Relaxed structures: amorphous SiO2/HfO2 with an oxide layer of 75% Be and 25% Na

Each slab has the added oxide between SiO2 below and HfO2 above. Learned potentials melted, quenched and relaxed it. DFT then relaxed only its middle, for up to 12 steps.

A slab (Be6Hf24Na2O103Si24), relaxed in r2SCAN:
159
Lattice="10.5 0 0 0 10.5 0 0 0 29" pbc="T T F"
O 4.485 0.013 5.419
O 4.401 7.62 5.481
O 4.502 2.638 5.965
Si 3.951 9.093 6.018
O 2.312 8.982 6.059
O 3.802 5.15 6.161
Si 5.057 1.201 6.416
O 6.688 1.162 6.581
O 2.048 3.235 6.793
Si 3.596 3.694 6.809
Si 4.222 6.594 6.762
O 0.42 6.954 7.196
Si 1.615 8.083 7.268
O 10.227 4.294 7.418
O 8.996 0.065 7.468
O 5.656 6.439 7.505
O 4.698 9.013 7.481
O 8.428 6.353 7.694
O 2.917 7.122 7.677
Si 7.608 0.792 7.897
O 4.47 0.941 7.933
Si 0.862 3.185 7.893
Si 9.959 5.845 7.935
O 0.477 1.61 8.076
O 0.916 9.347 8.069
Si 10.395 0.1 8.33
O 4.059 3.789 8.357
Si 6.963 6.134 8.397
Si 5.059 10.08 8.629
O 6.933 4.547 8.687
O 8.03 2.126 8.768
O 6.671 10.283 8.796
O 1.39 3.783 9.32
O 10.36 5.958 9.491
Si 7.146 3.22 9.579
O 6.755 7.092 9.638
O 10.111 0.035 9.936
O 5.716 2.602 9.909
Si 4.282 3.369 9.935
O 4.602 9.716 10.143
Si 0.84 4.952 10.306
O 8.791 8.376 10.621
O 3.294 2.474 10.838
O 4.457 4.765 10.793
O 7.867 3.566 10.998
O 2.043 5.754 10.987
Si 7.509 7.497 10.982
Si 9.599 9.657 11.209
O 10.301 4.289 11.347
Na 2.387 0.026 11.495
Si 5.43 9.679 11.609
Si 8.785 4.658 11.74
O 7.949 6.064 11.675
O 6.441 8.379 11.796
O 6.222 0.525 11.914
Si 3.395 5.44 11.854
O 0.407 9.011 11.932
Be 3.058 2.759 12.337
O 8.794 10.487 12.293
Be 7.564 0.803 12.567
O 4.136 6.647 12.551
O 4.235 9.457 12.684
O 10.332 6.481 12.919
O 2.943 4.271 12.961
O 2.345 1.696 13.162
Si 0.525 7.924 13.163
Be 3.562 7.904 13.328
O 8.863 4.341 13.373
Na 6.105 5.433 13.351
O 2.043 7.868 13.514
O 7.683 1.89 13.761
O 4.794 2.802 13.916
Be 9.893 5.497 13.963
Be 4.737 9.675 14.244
Si 8.39 3.166 14.5
O 10.046 8.415 14.484
Si 2.464 1.013 14.592
O 6.385 10.099 14.588
O 7.053 7.192 14.695
O 4.287 8.28 14.757
O 1.284 10.466 14.769
O 4.001 0.456 14.907
Hf 5.869 1.61 15.026
Hf 3.486 3.89 15.044
Hf 7.907 8.859 15.145
O 7.08 3.857 15.162
O 4.599 5.435 15.285
O 9.67 2.984 15.45
O 10.086 5.575 15.453
Be 10.338 7.048 15.734
O 2.402 2.117 15.85
Hf 5.328 7.157 15.885
Hf 0.481 9.457 16.245
O 9.146 10.47 16.19
O 1.231 7.569 16.301
O 1.947 4.742 16.356
O 4.813 2.845 16.513
O 7.413 1.85 16.611
O 9.222 7.806 16.604
O 6.796 8.494 16.906
Hf 0.039 4.093 16.973
O 2.309 10.032 17.133
O 5.264 0.344 17.25
Hf 6.731 3.794 17.221
Si 8.585 0.994 17.346
O 6.323 5.823 17.435
Hf 3.573 1.268 17.465
O 4.114 7.348 17.543
Hf 2.189 6.413 17.623
O 8.586 4.771 17.655
Hf 8.128 6.806 17.843
O 9.647 2.003 18.078
O 0.355 5.746 18.343
O 0.21 9.383 18.417
O 7.933 0.039 18.495
O 3.543 5.016 18.633
Hf 6.162 9.739 18.595
Si 1.982 9.53 18.676
O 1.224 3.348 18.753
O 6.373 3.01 18.918
Hf 5.028 6.268 19.091
O 3.866 2.159 19.232
O 1.978 7.915 19.151
O 1.54 0.612 19.291
O 6.61 7.847 19.272
O 3.608 9.935 19.305
O 9.09 7.287 19.583
Hf 0.152 2.101 19.964
Hf 2.772 3.799 20.093
Hf 10.329 5.673 20.427
O 6.371 5.671 20.531
O 4.096 7.095 20.511
Hf 10.16 9.045 20.455
O 6.334 0.044 20.604
Hf 5.513 2.245 20.558
O 1.789 5.414 20.749
Hf 2.693 0.323 20.984
O 9.882 3.748 21.03
O 9.841 0.58 21.127
Hf 7.555 7.366 21.065
O 1.94 2.252 21.156
O 7.362 2.455 21.322
O 4.574 3.875 21.258
O 1.407 9.378 21.288
O 0.321 7.289 21.535
Hf 2.412 7.447 21.539
O 8.497 9.046 21.683
O 4.409 1.066 21.808
O 8.618 5.788 21.771
Hf 8.13 0.704 22.242
O 3.529 9.18 22.239
Hf 5.448 9.631 22.221
Hf 5.216 5.588 22.281
O 6.014 7.659 22.392
Hf 8.255 3.831 22.456
O 3.462 6.32 22.783
O 6.601 4.59 23.255
O 6.688 0.012 23.412
O 8.853 2.175 23.361

A slab (Be6Hf24Na2O103Si24), relaxed in r2SCAN:
159
Lattice="10.5 0 0 0 10.5 0 0 0 28" pbc="T T F"
O 0.985 2.749 5.397
O 1.237 5.369 5.524
O 4.037 5.784 5.595
O 2.299 7.861 5.749
O 2.121 0.061 5.771
O 10.129 0.573 5.772
O 9.185 4.072 5.98
Si 1.067 1.28 6.106
Si 0.334 4.105 6.095
O 6.572 4.59 6.083
Si 2.515 6.272 6.072
O 6.233 7.219 6.143
O 8.583 8.67 6.077
O 7.373 2.01 6.159
Si 5.492 5.781 6.409
Si 7.741 3.559 6.611
Si 1.964 9.177 6.646
O 6.373 9.893 6.616
Si 9.562 9.841 6.685
Si 7.108 8.425 6.775
Si 7.122 0.737 7.174
O 0.416 9.106 7.196
O 8.574 0.166 7.701
O 1.441 1.63 7.675
O 0.587 4.054 7.695
O 2.531 6.176 7.69
O 5.068 5.57 7.969
O 2.905 9.26 7.972
O 3.155 3.699 8.24
O 7.752 3.458 8.267
O 7.347 8.009 8.335
O 6.284 1.317 8.431
Si 1.657 3.068 8.412
Si 3.575 5.255 8.524
Si 6.818 2.585 9.5
Si 2.5 9.302 9.565
Si 7.37 8.306 9.928
O 1.411 2.982 10.004
O 0.962 9.745 9.976
O 6.192 4.072 10.113
O 3.598 5.505 10.096
O 3.67 10.297 10.072
O 2.504 7.814 10.255
O 6.238 9.413 10.324
O 8.875 8.818 10.416
O 8.178 2.381 10.485
O 6.986 6.832 10.539
Si 5.152 0.099 10.716
O 5.742 1.615 10.675
Si 6.747 5.296 11.014
Si 2.583 6.39 10.976
Si 10.239 9.466 11.038
O 1.264 5.42 11.152
Si 1.261 3.805 11.371
O 8.176 4.793 11.643
Si 8.672 3.269 11.718
O 10.004 0.389 11.81
O 10.333 3.263 11.987
O 5.72 5.419 12.301
O 0.281 8.49 12.271
O 4.753 10.383 12.293
O 3.251 6.505 12.429
O 2.37 3.339 12.469
Na 6.164 1.742 12.952
Si 4.774 6.478 13.02
O 8.34 2.516 13.134
O 5.203 7.978 13.253
O 2.638 9.21 13.318
Be 5.535 9.468 13.325
Hf 10.028 1.426 13.428
Be 3.641 10.445 13.391
O 6.883 10.109 13.485
Si 1.076 8.886 13.624
O 3.516 1.401 13.977
Si 2.634 2.756 13.97
O 0.543 10.252 14.327
O 1.118 2.439 14.586
O 4.425 6.157 14.588
O 8.823 0.45 14.768
O 1.326 7.752 14.778
Si 7.692 9.74 14.775
O 4.528 9.844 14.784
O 8.251 8.235 14.882
O 3.464 3.694 14.975
Hf 3.46 8.073 14.981
Be 4.432 4.834 15.31
Be 4.327 0.756 15.503
Be 10.095 10.375 15.613
O 5.608 1.449 16.318
O 7.109 9.855 16.317
O 5.413 4.509 16.43
Na 8.309 2.572 16.522
O 10.213 1.092 16.624
O 3.081 1.23 16.63
O 2.827 6.623 16.622
O 2.716 9.103 16.575
O 10.006 9.179 16.629
Hf 1.203 2.412 16.829
O 9.813 6.66 16.824
Hf 8.171 7.982 16.921
O 6.25 7.237 17.021
Hf 1.086 7.796 17.023
O 10.448 3.826 17.191
Hf 4.459 2.85 17.281
O 2.605 3.722 17.529
O 7.903 4.278 17.879
Be 5.195 7.936 17.909
Hf 6.479 0.246 18.083
Hf 9.622 5.267 18.247
Hf 6.333 5.41 18.166
O 4.854 9.397 18.175
Hf 2.941 10.355 18.215
Hf 3.032 5.502 18.288
Hf 9.863 10.476 18.318
O 1.168 9.249 18.534
O 8.151 9.327 18.477
O 8.155 1.353 18.619
O 1.253 1.374 18.651
O 4.701 1.404 18.743
O 1.168 6.404 18.659
O 8.091 6.651 18.736
O 4.752 4.212 18.774
O 4.594 6.794 18.756
O 2.904 0.224 20.369
O 6.413 0.227 20.367
O 9.914 0.227 20.363
O 2.902 5.476 20.371
O 6.412 5.481 20.367
O 9.909 5.48 20.374
O 2.907 2.748 20.569
O 6.41 2.752 20.559
O 9.908 2.754 20.561
O 2.917 8.001 20.566
O 6.416 8.004 20.558
O 9.919 8.002 20.566
Hf 8.161 1.636 20.848
Hf 1.156 1.634 20.852
Hf 4.66 1.636 20.855
Hf 1.166 6.884 20.859
Hf 4.666 6.887 20.853
Hf 8.166 6.887 20.854
Hf 6.411 4.221 21.948
Hf 6.419 9.469 21.95
Hf 2.908 4.219 21.954
Hf 9.908 4.22 21.954
Hf 2.917 9.469 21.955
Hf 9.919 9.472 21.95
O 1.16 0.258 22.324
O 4.662 0.26 22.323
O 8.17 0.26 22.318
O 1.16 5.509 22.331
O 4.658 5.511 22.321
O 8.157 5.512 22.326
O 1.154 3.067 22.381
O 4.662 3.071 22.38
O 8.158 3.07 22.377
O 1.171 8.317 22.387
O 4.672 8.319 22.381
O 8.165 8.32 22.379

A slab (Be6Hf24Na2O103Si24), relaxed in r2SCAN:
159
Lattice="10.5 0 0 0 10.5 0 0 0 28" pbc="T T F"
O 3.092 10.142 5.345
O 5.09 1.649 5.363
O 2.459 2.173 5.378
O 7.808 2.2 5.628
O 2.63 7.328 5.652
Si 3.602 1.123 5.848
O 10.441 2.784 5.942
O 6.095 4.151 5.889
O 2.141 4.635 6.036
O 9.418 0.23 6.106
Si 6.279 2.517 6.079
O 0.182 6.115 6.098
Si 3.26 8.761 6.195
Si 1.507 3.139 6.275
Si 9.194 1.832 6.404
Si 1.749 6.162 6.428
O 4.846 8.746 6.419
O 8.343 5.433 6.535
O 9.32 8.074 6.662
O 6.265 6.781 6.835
Si 6.777 5.261 6.88
Si 9.443 6.507 7.034
O 7.219 9.412 6.958
Si 8.832 9.543 7.059
Si 6.088 8.315 7.325
O 3.617 1.126 7.479
O 6.202 2.205 7.678
O 2.619 8.9 7.673
O 1.699 2.822 7.87
O 8.988 1.961 8.029
O 1.749 6.509 8.036
O 6.53 4.688 8.379
Si 3.077 2.262 8.506
O 4.138 3.494 8.606
O 9.324 9.931 8.557
O 9.465 6.393 8.665
Si 2.61 7.685 8.748
Si 5.746 3.326 8.756
O 5.972 8.357 8.958
O 3.969 6.852 9.061
Si 8.9 0.847 9.23
O 7.392 0.697 9.751
O 2.843 1.637 9.979
Si 5.179 7.388 10.003
O 1.921 8.391 9.984
O 6.171 2.957 10.247
Si 9.272 6.604 10.263
O 9.815 1.157 10.548
O 5.979 6.163 10.656
O 8.438 7.969 10.713
Si 6.534 1.503 10.865
O 5.129 0.707 11.011
O 8.456 5.393 10.977
O 0.199 6.815 11.045
O 4.559 8.237 11.212
Si 3.59 1.085 11.301
Si 1.086 8.149 11.319
O 0.198 9.458 11.623
Si 6.978 5.524 11.773
O 2.926 10.218 11.812
Si 10.289 0.49 11.947
O 7.346 1.622 12.208
Si 8.1 8.222 12.282
Si 3.593 8.837 12.354
O 3.553 2.161 12.498
O 2.205 7.919 12.507
O 7.129 9.46 12.578
O 0.883 1.415 12.697
O 6.645 4.376 12.744
O 7.276 6.855 12.821
Be 7.617 0.459 13.175
Na 8.417 3.262 13.206
O 9.282 0.431 13.295
O 9.272 7.968 13.389
Be 5.865 9.69 13.56
O 4.483 9.089 13.653
O 3.649 4.391 13.843
Si 3.383 2.844 13.912
Be 8.452 6.799 13.952
O 6.41 0.411 14.317
Na 0.933 7.701 14.408
Hf 0.354 1.214 14.618
O 1.947 2.594 14.77
Be 3.79 5.266 15.018
O 4.265 2.111 15.137
O 1.29 9.981 15.079
Be 5.578 1.27 15.214
O 8.645 6.122 15.244
O 3.048 6.572 15.278
O 9.183 2.268 15.402
O 4.09 4.562 16.519
O 6.21 1.431 16.66
O 6.201 7.521 16.661
O 1.076 1.285 16.806
Hf 2.821 2.714 16.78
O 1.095 7.829 16.836
Hf 7.937 2.503 16.894
O 7.029 4.396 16.936
Hf 7.789 6.36 16.929
Hf 2.111 9.751 16.856
O 1.586 4.46 16.976
Hf 2.695 6.341 17.126
O 3.542 0.662 17.377
O 3.539 8.409 17.541
O 8.62 8.401 17.742
O 8.642 0.577 17.773
Be 7.865 9.738 17.924
O 9.466 5.975 18.072
O 9.41 3.002 18.195
Hf 5.39 4.488 18.24
Hf 5.301 7.84 18.333
Hf 5.252 1.159 18.391
Hf 10.453 1.204 18.441
O 4.123 2.871 18.403
Hf 0.269 4.472 18.442
Hf 10.404 7.795 18.398
O 4.168 6.128 18.54
O 0.932 9.773 18.658
O 6.43 9.755 18.722
O 1.365 2.703 18.932
O 6.613 2.68 18.895
O 6.654 6.211 18.901
O 1.339 6.265 18.931
O 0.144 0.987 20.523
O 5.393 0.982 20.534
O 0.139 4.482 20.523
O 5.389 4.476 20.536
O 0.141 7.984 20.524
O 5.39 7.972 20.536
O 2.673 0.981 20.718
O 7.921 0.979 20.728
O 2.669 4.485 20.721
O 7.916 4.476 20.736
O 2.671 7.984 20.72
O 7.919 7.979 20.731
Hf 1.555 2.732 21.002
Hf 6.804 2.727 21.023
Hf 1.554 6.234 21.004
Hf 6.804 6.228 21.023
Hf 1.556 9.733 21.004
Hf 6.808 9.729 21.018
Hf 4.139 0.98 22.115
Hf 9.397 0.98 22.113
Hf 4.138 4.481 22.117
Hf 9.396 4.478 22.115
Hf 4.138 7.98 22.117
Hf 9.394 7.98 22.114
O 0.192 2.733 22.48
O 2.992 2.732 22.531
O 5.434 2.727 22.495
O 8.249 2.726 22.548
O 0.19 6.231 22.481
O 2.992 6.234 22.536
O 5.435 6.225 22.495
O 8.25 6.231 22.544
O 0.19 9.735 22.479
O 2.991 9.731 22.539
O 5.434 9.729 22.486
O 8.248 9.731 22.545

A slab (Be6Hf24Na2O103Si24), relaxed in r2SCAN:
159
Lattice="10.5 0 0 0 10.5 0 0 0 28" pbc="T T F"
O 4.387 8.602 5.334
O 2.157 7.042 5.474
O 7.006 9.18 5.499
O 1.742 9.541 5.552
O 4.971 0.527 5.745
O 9.665 8.575 5.762
Si 2.89 8.423 5.91
Si 5.517 9.542 6.051
O 5.868 2.868 6.189
O 2.182 4.626 6.214
O 10.315 5.756 6.154
O 10.125 0.453 6.282
O 7.888 6.806 6.258
Si 8.16 8.385 6.333
O 8.047 4.34 6.359
Si 0.329 9.527 6.372
O 3.144 2.26 6.497
Si 1.388 6 6.452
Si 4.702 1.822 6.656
O 0.4 2.81 6.673
Si 8.85 5.644 6.823
Si 1.938 3.24 6.977
Si 7.188 3.207 7.081
O 8.286 2.009 7.236
Si 9.874 1.693 7.254
O 3.113 8.473 7.527
O 5.635 9.435 7.664
O 8.072 8.752 7.927
O 0.643 9.047 7.91
O 1.496 6.551 7.983
O 4.987 1.571 8.248
O 8.966 5.626 8.446
Si 1.843 8.073 8.451
O 1.97 3.516 8.562
O 6.578 3.609 8.55
O 10.328 1.296 8.739
Si 6.776 9.222 8.791
Si 5.544 2.615 9.382
O 10.241 3.897 9.764
O 6.214 8.075 9.861
Si 0.033 2.306 10.019
O 4.177 3.189 10.048
Si 9.073 5.004 9.992
O 2.113 8.302 9.977
O 7.118 10.246 10.008
Si 2.574 3.442 10.051
O 6.441 2.088 10.618
O 1.548 2.299 10.669
O 7.972 4.079 10.838
O 2.431 4.862 10.816
O 9.314 1.812 10.949
O 9.281 6.2 11.086
Si 6.737 9.033 11.102
Si 7.873 2.495 11.272
Si 2.053 8.596 11.552
O 8.1 8.459 11.683
O 3.184 9.671 11.927
O 0.605 9.175 11.967
Si 2.725 5.591 12.218
O 2.321 7.142 12.223
Si 8.567 7.05 12.318
O 5.734 9.335 12.288
O 7.807 1.916 12.808
Be 5.912 5.298 12.843
O 4.293 5.494 12.761
O 7.217 6.299 12.931
Si 4.393 9.98 12.962
O 4.695 1.065 13.096
O 1.948 4.827 13.439
O 9.653 7.59 13.423
Si 0.009 9.004 13.487
O 6.257 4.121 13.758
O 9.491 10.311 13.79
Si 8.925 1.351 13.92
O 10.283 2.239 14.153
O 9.231 4.945 14.386
O 4.088 9.234 14.375
Hf 5.641 2.103 14.485
O 1.278 8.991 14.483
Hf 0.347 4.065 14.815
Hf 3.661 5.071 14.85
Hf 7.367 5.421 15.039
O 7.872 1.605 15.162
O 4.182 3.235 15.247
Be 2.68 8.521 15.172
O 5.317 6.066 15.537
Na 0.803 0.355 15.685
O 2.856 6.946 15.659
O 5.204 0.784 15.782
Be 4.788 9.804 15.792
O 8.089 7.019 15.929
O 1.983 4.606 15.989
O 7.235 4.08 16.588
O 5.923 8.93 16.649
O 10.076 3.603 16.671
O 3.39 9.168 16.654
Be 1.984 6.05 16.816
O 10.42 8.962 16.937
Hf 8.429 2.304 17.033
Hf 4.582 7.29 17.083
O 9.738 0.971 17.307
Na 2.971 2.73 17.303
O 0.44 6.222 17.366
Hf 9.247 7.453 17.378
O 1.747 0.748 18.033
O 7.052 1.253 18.041
O 3.137 6 17.996
O 5.918 6.358 18.173
Hf 10.296 4.616 18.425
Hf 6.492 9.798 18.353
Be 5.702 1.887 18.526
Hf 6.876 4.789 18.516
Hf 3.183 9.986 18.506
Hf 0.066 10.129 18.474
O 8.674 5.907 18.617
O 4.81 0.672 18.653
O 8.434 8.897 18.776
O 5.352 3.346 18.881
O 8.605 3.362 18.909
O 1.655 3.946 18.971
O 4.88 8.617 18.966
Be 2.825 5 19.105
O 1.584 8.805 19.055
O 3.283 4.705 20.616
O 6.785 4.701 20.615
O 10.282 4.704 20.614
O 3.289 9.95 20.611
O 6.784 9.953 20.613
O 10.29 9.955 20.61
O 3.286 2.176 20.801
O 6.781 2.176 20.806
O 10.283 2.179 20.808
O 3.284 7.425 20.811
O 6.788 7.423 20.803
O 10.28 7.427 20.809
Hf 1.534 3.294 21.094
Hf 5.032 3.296 21.096
Hf 8.532 3.293 21.096
Hf 1.533 8.541 21.094
Hf 5.036 8.541 21.095
Hf 8.533 8.543 21.094
Hf 3.286 0.706 22.192
Hf 6.782 0.708 22.197
Hf 10.285 0.706 22.194
Hf 3.28 5.955 22.201
Hf 6.784 5.957 22.198
Hf 10.279 5.956 22.199
O 1.538 1.852 22.617
O 5.031 1.857 22.624
O 8.531 1.856 22.623
O 1.531 4.66 22.57
O 5.03 4.663 22.571
O 8.531 4.663 22.57
O 1.527 7.102 22.623
O 5.036 7.105 22.622
O 8.529 7.108 22.629
O 1.538 9.91 22.565
O 5.037 9.913 22.567
O 8.537 9.916 22.562

A slab (Be6Hf24Na2O103Si24), relaxed in r2SCAN:
159
Lattice="10.5 0 0 0 10.5 0 0 0 27" pbc="T T F"
O 1.002 2.716 5.013
O 2.278 7.878 5.034
O 2.104 0.169 5.075
O 9.487 4.816 5.13
O 1.642 5.239 5.141
O 3.65 2.209 5.278
O 10.461 9.365 5.337
Si 2.14 1.703 5.627
Si 0.465 4.179 5.555
Si 1.547 9.244 5.616
O 4.192 6.049 5.72
Si 2.596 6.413 5.739
O 9.032 7.354 5.72
O 7.857 9.764 5.683
O 6.905 5.936 5.778
O 5.622 3.816 5.877
O 6.033 1.217 6.049
Si 8.516 5.862 5.991
Si 9.152 8.893 6.149
Si 4.952 2.414 6.225
Si 5.515 5.344 6.392
Si 6.982 0.121 6.752
Na 7.617 3.026 7.083
O 0.287 3.91 7.145
O 1.738 9.137 7.22
O 2.01 1.713 7.263
O 2.138 6.531 7.294
O 8.753 5.523 7.555
O 6.092 9.52 7.581
O 8.085 0.843 7.735
O 4.447 2.524 7.776
O 9.304 9.105 7.784
O 5.449 5.414 8.028
O 3.814 0.083 8.143
Si 2.284 7.912 8.117
Si 9.769 4.477 8.245
Si 3.244 1.565 8.306
O 3.886 8.082 8.365
Si 4.805 9.402 8.553
Si 9.189 0.219 8.82
O 9.008 3.222 8.964
O 6.552 3.245 9.173
O 0.145 0.688 9.407
Si 5.447 4.507 9.424
O 0.12 5.222 9.366
O 1.42 7.891 9.478
O 2.664 1.739 9.751
O 4.019 4.019 9.843
O 8.197 0.944 10.031
Si 7.849 2.583 10.004
O 5.406 9.184 10.028
O 5.955 5.571 10.53
Be 3.209 3.042 10.65
Si 1.008 1.673 10.738
O 1.547 3.378 10.725
Si 0.687 4.799 10.841
Si 1.763 7.537 11.037
O 1.799 5.925 11.214
O 3.239 8.105 11.234
Si 4.691 8.74 11.435
O 7.544 3.115 11.466
O 1.899 0.607 11.673
O 10.278 2.009 11.751
O 10.053 4.65 11.905
O 3.874 2.362 12.004
Si 5.666 5.915 12.098
O 0.685 8.191 12.072
O 4.495 10.192 12.095
O 5.531 7.559 12.206
Si 3.352 0.824 12.435
Na 10.085 10.416 12.472
O 4.391 5.063 12.731
Be 10.242 3.381 12.804
O 7.041 5.397 12.824
Si 7.411 3.805 12.939
Be 4.588 3.37 13.12
O 6.091 3.196 13.698
O 8.764 3.341 13.695
Si 0.815 8.038 13.751
O 1.1 3.577 13.872
O 2.112 7.032 13.914
O 3.195 0.654 13.986
Hf 2.642 5.075 14.219
O 0.644 9.607 14.235
O 3.774 3.247 14.518
O 10.111 7.251 14.49
Be 3.352 1.771 14.968
Be 8.731 2.502 14.981
Be 0.854 2.559 15.015
O 10.038 1.742 15.304
O 4.174 5.451 15.619
O 7.432 2.261 15.815
O 1.943 1.714 15.886
Hf 5.537 3.446 15.906
O 4.622 1.44 16.043
O 1.661 5.193 15.981
O 9.413 4.987 16.141
O 4.101 8.534 16.122
O 6.659 8.563 16.118
Hf 0.456 10.478 16.112
O 6.621 5.158 16.18
Hf 0.106 6.525 16.278
O 1.129 8.533 16.425
Hf 5.38 6.857 16.508
Hf 5.249 10.13 16.574
O 9.152 10.271 17.082
O 4.063 3.463 17.414
Hf 8.12 4.981 17.589
O 9.143 7.056 17.594
Hf 2.897 1.75 17.718
Hf 8.124 1.772 17.674
Hf 2.776 5.038 17.659
Hf 2.675 8.483 17.656
Hf 7.968 8.636 17.653
O 3.945 6.77 17.918
O 1.392 0.058 17.973
O 6.634 3.255 18.013
O 9.206 3.267 18.02
O 3.877 10.296 17.958
O 6.66 10.399 18.046
O 1.398 6.711 18.111
O 6.639 6.911 18.127
O 1.654 3.33 18.178
O 7.806 1.603 19.744
O 7.809 5.109 19.747
O 2.559 1.607 19.756
O 2.562 5.104 19.763
O 2.559 8.599 19.756
O 7.807 8.601 19.751
O 0.034 1.605 19.946
O 5.279 1.595 19.944
O 0.033 8.603 19.944
O 0.035 5.102 19.95
O 5.284 5.098 19.953
O 5.282 8.596 19.951
Hf 6.395 3.347 20.228
Hf 1.152 3.353 20.245
Hf 6.401 6.848 20.238
Hf 1.153 6.852 20.241
Hf 6.396 10.348 20.233
Hf 1.15 10.352 20.236
Hf 3.815 1.594 21.341
Hf 9.062 1.602 21.33
Hf 3.818 5.095 21.346
Hf 9.062 5.102 21.333
Hf 3.814 8.594 21.341
Hf 9.065 8.602 21.333
O 2.523 3.347 21.72
O 7.77 3.354 21.696
O 2.522 6.854 21.718
O 7.772 6.853 21.712
O 2.523 10.351 21.707
O 7.771 10.358 21.702
O 4.966 3.342 21.763
O 10.21 3.351 21.765
O 4.966 6.844 21.768
O 10.212 6.854 21.759
O 4.966 10.344 21.766
O 10.212 10.352 21.759

A slab (Be6Hf24Na2O103Si24), relaxed in r2SCAN:
159
Lattice="10.5 0 0 0 10.5 0 0 0 28" pbc="T T F"
O 3.56 4.599 5.297
O 1.228 3.155 5.5
O 5.62 2.829 5.623
O 6.222 5.467 5.551
O 1.014 5.761 5.65
O 0.452 0.403 5.894
Si 5.069 4.354 5.943
Si 2.032 4.522 5.949
O 6.392 0.08 6.008
O 8.871 6.285 5.965
O 6.923 8.059 6.072
O 0.21 8.219 6.155
Si 7.275 6.494 6.306
Si 0.953 1.858 6.461
Si 10.4 6.647 6.451
Si 6.131 1.59 6.575
Si 10.399 9.663 6.827
Si 7.186 9.444 6.887
O 8.786 9.761 6.997
O 2.431 1.623 7.07
O 7.603 1.926 7.134
O 10.278 2.245 7.515
O 4.848 4.446 7.55
O 2.263 4.556 7.561
O 5.017 1.381 7.729
O 8.531 4.134 7.89
O 7.056 6.276 7.897
Si 8.781 2.547 8.022
O 0.083 6.417 8.061
Si 3.51 1.493 8.262
O 0.661 9.747 8.273
O 6.623 9.384 8.422
Si 3.548 4.322 8.519
Si 7.683 5.137 8.828
O 3.064 0.186 9.072
O 3.448 2.837 9.167
Si 1.548 10.289 9.512
O 8.685 2.223 9.591
Si 10.326 6.073 9.607
O 3.619 5.415 9.714
O 6.593 4.446 9.81
O 8.77 5.726 9.848
O 8.537 8.65 9.885
O 0.748 1.06 9.98
Si 7.073 9.317 9.978
O 0.708 4.795 10.106
O 7.322 0.258 10.66
O 0.088 7.268 10.656
O 1.823 9.247 10.732
Si 8.118 1.595 10.961
Be 0.358 1.952 11.042
O 5.992 8.665 11.011
Si 9.367 8.206 11.219
Si 3.814 5.485 11.321
Si 6.459 4.062 11.384
O 6.956 2.526 11.597
Si 1.066 4.439 11.652
O 1.373 2.852 11.762
O 4.876 4.319 11.765
O 4.332 6.921 11.834
O 9.502 1.508 11.88
O 2.408 5.232 12.096
O 8.272 7.402 12.056
O 9.895 9.394 12.109
Si 4.947 8.371 12.22
Si 2.231 9.499 12.283
O 3.892 9.649 12.274
Be 10.347 0.231 12.412
O 7.256 4.864 12.492
O 10.272 4.706 12.603
O 1.417 0.39 12.771
Be 1.765 1.989 13.21
O 2.048 8.254 13.289
Hf 8.613 6.079 13.404
O 5.4 8.281 13.806
Be 10.19 3.792 13.879
O 3.103 2.246 14.009
Na 5.598 4.934 14.037
Na 4.746 0.67 14.129
O 0.667 2.705 14.242
O 10.082 7.152 14.164
O 7.208 6.654 14.688
O 9.142 4.473 14.852
Hf 1.272 7.507 14.928
Si 6.324 7.904 15.153
O 3.879 4.648 15.342
O 1.088 5.229 15.271
Hf 2.263 3.35 15.383
O 6.97 9.313 15.61
O 0.936 9.277 15.696
Si 10.109 5.101 16.004
O 5.554 7.197 16.51
O 9.721 6.5 16.717
O 2.552 7.029 16.732
O 6.31 1.55 16.824
O 2.097 1.774 16.764
O 9.521 0.868 17.099
Hf 4.034 5.529 17.063
Hf 0.929 0.007 17.197
Hf 7.532 0.024 17.196
O 10.318 4.023 17.188
O 2.387 4.365 17.575
O 2.928 9.696 17.916
O 4.893 4.04 18.117
O 8.048 8.735 18.085
O 5.643 9.64 18.148
Be 4.289 10.393 18.219
Be 0.94 4.736 18.29
O 0.495 8.817 18.372
Hf 9.552 2.524 18.549
Hf 6.21 2.613 18.506
O 7.913 3.581 18.475
Hf 9.482 7.381 18.486
Hf 6.194 7.75 18.501
Hf 2.334 7.878 18.513
Hf 2.453 2.566 18.63
O 4.23 1.292 18.947
O 4.273 6.808 18.867
O 0.925 1.11 19.012
O 7.779 1.06 19.035
O 0.829 6.251 18.957
O 7.728 6.446 19.037
O 0.778 3.565 19.284
O 2.544 2.328 20.665
O 6.047 2.332 20.663
O 9.538 2.335 20.667
O 2.56 7.577 20.658
O 6.053 7.581 20.658
O 9.546 7.582 20.665
O 2.552 5.05 20.858
O 6.052 5.053 20.861
O 9.552 5.056 20.868
O 2.549 10.302 20.854
O 6.053 10.306 20.853
O 9.551 10.305 20.857
Hf 0.8 0.918 21.148
Hf 4.301 0.919 21.143
Hf 7.801 0.924 21.146
Hf 0.805 6.166 21.148
Hf 4.304 6.169 21.145
Hf 7.801 6.172 21.151
Hf 2.555 8.83 22.243
Hf 6.053 8.834 22.243
Hf 9.552 8.835 22.248
Hf 2.55 3.582 22.251
Hf 6.049 3.582 22.251
Hf 9.548 3.583 22.255
O 0.794 2.286 22.621
O 4.299 2.288 22.618
O 7.793 2.29 22.623
O 0.809 7.537 22.615
O 4.308 7.539 22.616
O 7.798 7.541 22.623
O 0.804 4.728 22.68
O 4.298 4.732 22.676
O 7.799 4.733 22.68
O 0.802 9.977 22.674
O 4.302 9.981 22.668
O 7.804 9.984 22.671
